Relaxed structures: Pnma PtSi(011) on Cm ScAl3N4(010) [wurtzite (11-20)]

3 cells of PtSi(011) on 2 of ScAl3N4(010), with [100] along [001]; the film is strained by −0.3% and −2.9% in the plane and +1.7% along its normal. The learned potential PET-MAD placed the film on the substrate, for up to three pairs of terminations. DFT then relaxed up to 6 Å on each side of the interface, with the rest of the substrate held and the rest of the film rigid, and the same atoms of each slab alone.

The interface (72 Al, 96 N, 48 Pt, 24 Sc and 48 Si atoms), relaxed in r2SCAN+rVV10:
288
Lattice="5.592 0 0 0.0007 20.2223 0 0 0 44.8" pbc="T T F"
Sc 2.716 4.989 7.029
Sc 2.717 15.1 7.029
N 4.553 9.406 7.11
N 4.553 19.517 7.11
N 4.642 4.471 7.312
N 4.642 14.582 7.312
N 2.857 1.934 7.395
N 2.779 6.927 7.39
N 2.858 12.045 7.395
N 2.779 17.038 7.39
Al 3.014 0.13 7.479
Al 4.407 7.66 7.514
Al 3.014 10.241 7.479
Al 4.408 17.771 7.514
Al 4.484 2.709 7.606
Al 4.484 12.82 7.606
N 1.727 4.414 8.723
Sc 0.026 10.06 8.705
N 1.728 14.525 8.723
Sc 0.026 20.172 8.705
Al 1.829 2.548 8.85
Al 5.574 5.096 8.802
Al 1.869 7.601 8.845
N 2.005 9.515 8.843
Al 1.83 12.659 8.85
Al 5.574 15.207 8.802
Al 1.869 17.712 8.845
N 2.005 19.626 8.843
N 0.006 2.033 8.9
N 0.002 7.06 8.857
N 0.006 12.145 8.9
N 0.002 17.171 8.857
Al 2.841 0.035 10.449
N 4.776 4.523 10.446
Sc 2.772 5.04 10.381
N 4.581 9.48 10.381
Al 2.841 10.146 10.449
N 4.776 14.634 10.446
Sc 2.773 15.152 10.381
N 4.581 19.592 10.381
N 2.82 2.008 10.454
Al 4.686 2.615 10.491
N 2.784 7.117 10.469
Al 4.636 7.603 10.475
N 2.82 12.119 10.454
Al 4.686 12.726 10.491
N 2.784 17.228 10.469
Al 4.636 17.714 10.475
Sc 0.001 -0.002 12.035
N 0.002 2.079 12.035
Al 1.863 2.544 12.035
N 1.758 4.414 12.035
Al 0.037 5.108 12.035
N 0.039 7.068 12.035
Al 1.907 7.681 12.035
N 1.998 9.583 12.035
Sc 0.002 10.11 12.035
N 0.003 12.19 12.035
Al 1.863 12.656 12.035
N 1.758 14.525 12.035
Al 0.037 15.219 12.035
N 0.04 17.179 12.035
Al 1.907 17.792 12.035
N 1.998 19.694 12.035
Al 2.833 0.052 13.636
N 2.835 2.012 13.636
Al 4.702 2.625 13.636
N 4.794 4.527 13.636
Sc 2.797 5.054 13.636
N 2.799 7.134 13.636
Al 4.659 7.6 13.636
N 4.554 9.47 13.636
Al 2.833 10.163 13.636
N 2.835 12.123 13.636
Al 4.703 12.736 13.636
N 4.794 14.639 13.636
Sc 2.798 15.165 13.636
N 2.799 17.245 13.636
Al 4.659 17.711 13.636
N 4.555 19.581 13.636
Sc 0.001 -0.002 15.237
N 0.002 2.079 15.237
Al 1.863 2.544 15.237
N 1.758 4.414 15.237
Al 0.037 5.108 15.237
N 0.039 7.068 15.237
Al 1.907 7.681 15.237
N 1.998 9.583 15.237
Sc 0.002 10.11 15.237
N 0.003 12.19 15.237
Al 1.863 12.656 15.237
N 1.758 14.525 15.237
Al 0.037 15.219 15.237
N 0.04 17.179 15.237
Al 1.907 17.792 15.237
N 1.998 19.694 15.237
Al 2.833 0.052 16.837
N 2.835 2.012 16.837
Al 4.702 2.625 16.837
N 4.794 4.527 16.837
Sc 2.797 5.054 16.837
N 2.799 7.134 16.837
Al 4.659 7.6 16.837
N 4.554 9.47 16.837
Al 2.833 10.163 16.837
N 2.835 12.123 16.837
Al 4.703 12.736 16.837
N 4.794 14.639 16.837
Sc 2.798 15.165 16.837
N 2.799 17.245 16.837
Al 4.659 17.711 16.837
N 4.555 19.581 16.837
Sc 0.001 -0.002 18.438
N 0.002 2.079 18.438
Al 1.863 2.544 18.438
N 1.758 4.414 18.438
Al 0.037 5.108 18.438
N 0.039 7.068 18.438
Al 1.907 7.681 18.438
N 1.998 9.583 18.438
Sc 0.002 10.11 18.438
N 0.003 12.19 18.438
Al 1.863 12.656 18.438
N 1.758 14.525 18.438
Al 0.037 15.219 18.438
N 0.04 17.179 18.438
Al 1.907 17.792 18.438
N 1.998 19.694 18.438
N 2.82 2.005 20.033
Al 4.686 2.62 20.005
N 4.785 4.523 20.029
Sc 2.798 5.043 20.047
N 2.82 7.116 19.983
Al 4.66 7.609 19.993
Al 2.844 10.169 20.016
N 2.828 12.136 20.023
Al 4.694 12.735 20.019
N 2.79 17.233 20.041
Al 2.833 0.04 20.065
N 4.569 9.49 20.054
N 4.788 14.64 20.061
Sc 2.783 15.154 20.082
Al 4.656 17.716 20.051
N 4.586 19.596 20.111
N 0.062 7.064 21.522
Al 1.908 7.657 21.541
N 5.568 2.085 21.561
Al 1.828 2.547 21.608
Al 0.041 5.111 21.626
N 2.005 9.556 21.591
N 5.583 12.18 21.594
Al 1.837 12.654 21.596
Al 1.877 17.756 21.64
N 1.776 4.423 21.683
Sc 0.027 10.105 21.67
Al 0.025 15.177 21.692
N 0.012 17.137 21.657
N 1.982 19.667 21.687
Sc 5.574 0.021 21.787
N 1.781 14.528 21.751
N 2.869 7.116 23.076
Al 4.695 7.603 23.096
Al 2.886 10.13 23.135
N 2.797 12.056 23.14
N 2.802 2 23.21
Al 4.652 2.638 23.155
N 4.794 4.547 23.247
Al 4.667 12.61 23.213
N 2.76 17.143 23.219
Al 4.625 17.664 23.226
Al 2.834 0.046 23.279
Sc 2.81 5.068 23.292
N 4.592 9.464 23.28
N 4.782 14.526 23.318
Sc 2.78 15.061 23.432
N 4.543 19.506 23.424
N 5.585 1.836 24.47
N 0.157 7.172 24.521
Al 1.902 7.649 24.578
Al 1.635 2.503 24.661
N 5.574 11.821 24.658
Al 1.746 12.36 24.692
Al 5.581 5.341 24.844
N 2.077 9.567 24.758
N 0.054 17.013 24.799
Al 1.935 17.723 24.85
N 1.685 4.407 24.898
N 1.986 19.655 24.913
Al 0.002 15.035 24.954
Sc 5.488 0.02 25.124
Sc 5.519 9.735 25.085
N 1.702 14.229 25.071
Si 4.298 17.148 26.05
Pt 4.029 12.135 26.162
Si 2.673 4.183 26.302
Si 2.869 10.076 26.251
Si 2.595 20.192 26.505
Si 2.502 13.956 26.606
Si 2.618 6.996 26.8
Pt 4.466 5.456 27.175
Pt 1.873 2.152 27.29
Pt 4.496 15.063 27.272
Pt 4.455 19.018 27.492
Pt 1.677 11.865 27.647
Pt 4.249 8.523 27.692
Pt 4.533 1.539 27.799
Pt 1.424 9.102 27.888
Pt 1.687 15.784 27.851
Pt 1.663 18.535 28.015
Pt 1.641 5.112 28.191
Si 5.408 3.579 28.384
Si 5.267 10.698 28.429
Si 0.396 7.055 28.517
Si 0.569 13.739 28.509
Si 0.752 0.361 28.58
Si 5.346 17.053 28.551
Si 3.484 11.943 29.419
Si 2.773 1.879 29.555
Si 3.585 5.208 29.621
Si 3.464 18.689 29.672
Si 2.764 8.619 29.76
Si 2.797 15.328 29.771
Pt 4.569 13.895 30.348
Pt 4.541 7.24 30.538
Pt 4.484 0.465 30.568
Pt 1.742 3.814 30.625
Pt 1.749 10.639 30.562
Pt 1.705 17.319 30.634
Pt 4.542 3.298 30.847
Pt 1.746 6.645 30.889
Pt 4.544 10.049 30.943
Pt 1.762 13.448 30.948
Pt 4.53 16.725 30.859
Pt 1.688 20.16 30.866
Si 0.75 8.675 31.735
Si 5.515 12.069 31.745
Si 0.724 1.927 31.759
Si 5.522 5.298 31.758
Si 0.706 15.388 31.777
Si 5.517 18.77 31.765
Si 2.709 3.599 32.748
Si 2.709 10.34 32.748
Si 2.709 17.08 32.748
Si 3.554 0.23 32.755
Si 3.555 6.971 32.755
Si 3.555 13.711 32.755
Pt 1.746 5.614 33.642
Pt 1.746 12.354 33.642
Pt 1.746 19.095 33.642
Pt 4.513 2.25 33.652
Pt 4.513 8.991 33.652
Pt 4.513 15.732 33.652
Pt 1.738 1.697 33.999
Pt 4.524 5.072 34.01
Pt 1.738 8.438 33.999
Pt 4.524 11.813 34.01
Pt 1.738 15.179 33.999
Pt 4.524 18.554 34.01
Si 5.545 0.331 34.883
Si 0.717 3.698 34.881
Si 5.545 7.072 34.883
Si 0.717 10.438 34.881
Si 5.545 13.812 34.883
Si 0.718 17.179 34.881
Si 3.521 1.983 35.95
Si 2.738 5.352 35.947
Si 3.521 8.724 35.95
Si 2.738 12.093 35.947
Si 3.521 15.464 35.95
Si 2.739 18.833 35.947
Pt 1.687 0.607 36.726
Pt 4.566 3.976 36.739
Pt 1.687 7.348 36.726
Pt 4.566 10.717 36.739
Pt 1.687 14.088 36.726
Pt 4.566 17.458 36.739
Pt 4.521 0.018 37.013
Pt 1.735 3.39 37.01
Pt 4.521 6.759 37.013
Pt 1.735 10.131 37.01
Pt 4.522 13.5 37.013
Pt 1.735 16.871 37.01
Si 5.474 2.043 37.847
Si 0.787 5.414 37.848
Si 5.474 8.784 37.847
Si 0.788 12.155 37.848
Si 5.474 15.524 37.847
Si 0.788 18.895 37.848

The strained slab of Pnma PtSi(011) alone (48 Pt and 48 Si atoms), relaxed in r2SCAN+rVV10:
96
Lattice="5.592 0 0 0.0007 20.2223 0 0 0 25.6" pbc="T T F"
Si 2.674 0.167 7.112
Si 3.525 3.536 7.113
Si 2.674 6.907 7.113
Si 3.525 10.277 7.113
Si 2.674 13.648 7.113
Si 3.525 17.018 7.113
Pt 1.714 2.18 8.086
Pt 4.484 5.55 8.089
Pt 1.714 8.921 8.086
Pt 4.484 12.29 8.089
Pt 1.714 15.661 8.086
Pt 4.485 19.031 8.089
Pt 4.45 1.572 8.305
Pt 1.748 4.943 8.301
Pt 4.45 8.313 8.305
Pt 1.748 11.683 8.301
Pt 4.45 15.053 8.305
Pt 1.749 18.424 8.301
Si 0.698 0.201 9.062
Si 5.501 3.571 9.064
Si 0.699 6.942 9.062
Si 5.501 10.312 9.064
Si 0.699 13.683 9.062
Si 5.501 17.053 9.064
Si 2.757 1.844 10.169
Si 3.442 5.216 10.171
Si 2.757 8.585 10.169
Si 3.442 11.957 10.171
Si 2.757 15.326 10.169
Si 3.442 18.697 10.171
Pt 4.492 0.455 11.103
Pt 1.704 3.823 11.095
Pt 4.492 7.196 11.103
Pt 1.705 10.564 11.095
Pt 4.492 13.936 11.103
Pt 1.705 17.305 11.095
Pt 4.514 3.283 11.382
Pt 1.682 6.651 11.374
Pt 4.514 10.024 11.382
Pt 1.683 13.392 11.374
Pt 4.514 16.765 11.382
Pt 1.683 20.133 11.374
Si 0.696 1.907 12.288
Si 5.503 5.278 12.293
Si 0.696 8.648 12.288
Si 5.503 12.019 12.293
Si 0.697 15.388 12.288
Si 5.503 18.76 12.293
Si 3.523 0.224 13.281
Si 2.677 3.593 13.274
Si 3.523 6.965 13.281
Si 2.678 10.334 13.274
Si 3.524 13.706 13.281
Si 2.678 17.075 13.274
Pt 4.482 2.244 14.179
Pt 1.714 5.608 14.168
Pt 4.482 8.985 14.179
Pt 1.715 12.349 14.168
Pt 4.482 15.726 14.179
Pt 1.715 19.089 14.168
Pt 1.706 1.691 14.526
Pt 4.492 5.067 14.536
Pt 1.706 8.432 14.526
Pt 4.493 11.807 14.536
Pt 1.707 15.173 14.526
Pt 4.493 18.548 14.536
Si 5.514 0.325 15.409
Si 0.686 3.692 15.407
Si 5.514 7.066 15.409
Si 0.686 10.433 15.407
Si 5.514 13.806 15.409
Si 0.686 17.174 15.407
Si 3.489 1.977 16.476
Si 2.707 5.346 16.474
Si 3.49 8.718 16.476
Si 2.707 12.087 16.474
Si 3.49 15.459 16.476
Si 2.707 18.828 16.474
Pt 1.655 0.601 17.253
Pt 4.535 3.97 17.266
Pt 1.656 7.342 17.253
Pt 4.535 10.711 17.266
Pt 1.656 14.083 17.253
Pt 4.535 17.452 17.266
Pt 4.49 0.013 17.539
Pt 1.704 3.384 17.536
Pt 4.49 6.753 17.539
Pt 1.704 10.125 17.536
Pt 4.49 13.494 17.539
Pt 1.704 16.866 17.536
Si 5.443 2.037 18.373
Si 0.756 5.408 18.375
Si 5.443 8.778 18.373
Si 0.756 12.149 18.375
Si 5.443 15.519 18.373
Si 0.756 18.889 18.375
